Relaxed point defects in V2Fe3Ge (P63/mmc)

Each is one defect in a periodic cell, named by the atoms that it adds and removes. Nearby atoms may have rearranged, and its site needn't be the most stable one. Unless it was free, the lattice is the bulk crystal's, which may come from another functional.

One V vacancy (Fe24Ge8V15, net moment 1.1 μB), relaxed in r2SCAN:
47
Lattice="-4.7366 0 7.9749 -4.7366 0 -7.9749 4.7366 -8.2041 0" pbc="T T T"
Fe -1.227 -7.537 -5.999
Fe -2.254 -5.492 -6.006
Fe -3.532 -3.385 -6.002
Fe -4.727 -1.422 -6
V 0.035 -5.513 -4.564
V -2.389 -1.308 -4.502
Ge -2.24 -4.04 -4.078
Ge -4.738 -0.001 -4.002
V -2.376 -6.832 -3.482
V -4.719 -2.753 -3.531
Fe -3.549 -4.808 -2.053
Fe 0.023 -6.794 -1.991
Fe -1.124 -4.798 -1.998
Fe -2.343 -2.701 -2.014
Fe -5.956 -0.69 -2.017
Fe -3.515 -0.711 -2.001
Fe -1.215 -0.692 -1.987
Fe 1.191 -4.804 -1.947
V -4.691 -2.699 -0.623
V -2.327 -6.844 -0.541
V 2.35 -6.844 -0.505
V 0.022 -2.751 -0.481
Ge -4.733 -8.188 -0.008
Ge -2.409 -4.114 -0.002
Ge -4.731 -0.029 0.007
Ge -6.928 -4.036 0.075
Fe -4.719 -5.522 0.502
V 0.032 -5.456 0.517
V -2.375 -1.388 0.5
V -7.119 -1.318 0.479
Fe -3.518 -7.496 1.974
Fe -1.217 -7.511 1.982
Fe 1.223 -7.524 1.987
Fe -2.345 -5.52 1.975
Fe -3.819 -3.565 1.968
Fe -1.157 -3.39 1.973
Fe -4.993 -1.561 1.978
V -2.382 -1.384 3.44
V 0.024 -5.462 3.467
Ge -2.389 -4.1 3.964
Ge -4.739 -0.033 3.962
V -2.351 -6.83 4.528
V -4.702 -2.73 4.581
Fe 0.029 -6.797 5.966
Fe -1.124 -4.804 5.974
Fe -2.349 -2.701 5.981
Fe -3.519 -0.713 5.97

One Fe vacancy (Fe23Ge8V16, net moment 3.5 μB), relaxed in r2SCAN:
47
Lattice="-4.7366 0 7.9749 -4.7366 0 -7.9749 4.7366 -8.2041 0" pbc="T T T"
Fe -1.225 -7.505 -5.981
Fe -2.368 -5.506 -5.981
Fe -3.581 -3.393 -5.981
Fe -4.715 -1.404 -5.981
V -0.065 -5.481 -4.486
V -2.368 -1.351 -4.509
Ge 0.022 -8.198 -4.005
Ge -2.368 -4.084 -3.976
V -2.368 -6.85 -3.478
V -4.745 -2.738 -3.472
Fe 0 -6.806 -1.994
Fe -3.585 -4.813 -1.977
Fe -1.152 -4.813 -1.977
Fe 1.152 -4.813 -2.01
Fe -2.368 -2.711 -1.954
Fe -5.954 -0.714 -2.004
Fe -3.519 -0.714 -1.984
Fe -1.217 -0.714 -1.984
V -2.368 -6.861 -0.572
V 2.368 -6.85 -0.509
V -4.728 -2.738 -0.516
V -0.008 -2.738 -0.516
Ge -4.715 -8.198 0.017
Ge -0.022 -8.198 0.017
Ge -7.105 -4.084 -0.011
Ge -2.368 -4.227 0.075
V -4.802 -5.481 0.498
V 0.065 -5.481 0.498
V -7.105 -1.351 0.522
V -2.368 -1.394 0.521
Fe 1.225 -7.505 1.994
Fe -3.526 -7.207 1.994
Fe -1.211 -7.207 1.994
Fe -3.594 -3.46 1.994
Fe -1.142 -3.46 1.994
Fe -5.893 -3.393 1.994
Fe -4.758 -1.404 1.994
V 0.065 -5.481 3.489
V -2.368 -1.394 3.467
Ge -2.368 -4.227 3.913
Ge -0.022 -8.198 3.97
V -4.728 -2.738 4.503
V -2.368 -6.861 4.559
Fe -2.368 -2.711 5.941
Fe 0 -6.806 5.981
Fe -1.152 -4.813 5.965
Fe -3.519 -0.714 5.971

One Ge vacancy (Fe24Ge7V16), relaxed in r2SCAN:
47
Lattice="-4.7366 0 7.9749 -4.7366 0 -7.9749 4.7366 -8.2041 0" pbc="T T T"
Fe -1.198 -7.517 -6.139
Fe -4.737 -1.385 -6.129
Fe -2.364 -5.521 -5.988
Fe -3.591 -3.395 -5.987
V 0 -5.47 -4.561
V -2.36 -1.364 -4.526
Ge 0 -8.2 -4.069
Ge -2.366 -4.102 -3.988
V -4.737 -2.723 -3.5
V -2.36 -6.838 -3.449
Fe 0 -6.801 -2.023
Fe -3.591 -4.808 -1.989
Fe -1.148 -4.806 -1.995
Fe 1.148 -4.806 -1.995
Fe -2.364 -2.683 -1.988
Fe -5.958 -0.7 -2.015
Fe -3.515 -0.7 -2.015
Fe -1.198 -0.687 -1.836
V -2.348 -6.834 -0.514
V 2.348 -6.834 -0.514
V -4.737 -2.73 -0.539
V 0 -2.747 -0.497
Ge -2.368 -4.102 0
Ge 2.368 -4.102 0
Ge -4.737 -0.001 0
V -4.737 -5.459 0.496
V 0 -5.475 0.539
V -7.086 -1.372 0.514
V -2.388 -1.372 0.514
Fe -3.539 -7.517 1.835
Fe -1.221 -7.504 2.015
Fe 1.221 -7.504 2.015
Fe -2.372 -5.521 1.987
Fe -5.884 -3.398 1.994
Fe -3.589 -3.398 1.994
Fe -1.145 -3.395 1.988
Fe -4.737 -1.403 2.023
V -2.376 -1.364 3.449
V 0 -5.48 3.5
Ge -2.371 -4.102 3.987
Ge -4.737 -0.003 4.069
V -2.377 -6.838 4.526
V -4.737 -2.733 4.56
Fe -1.145 -4.808 5.986
Fe -2.373 -2.683 5.987
Fe 0 -6.818 6.129
Fe -3.539 -0.687 6.139
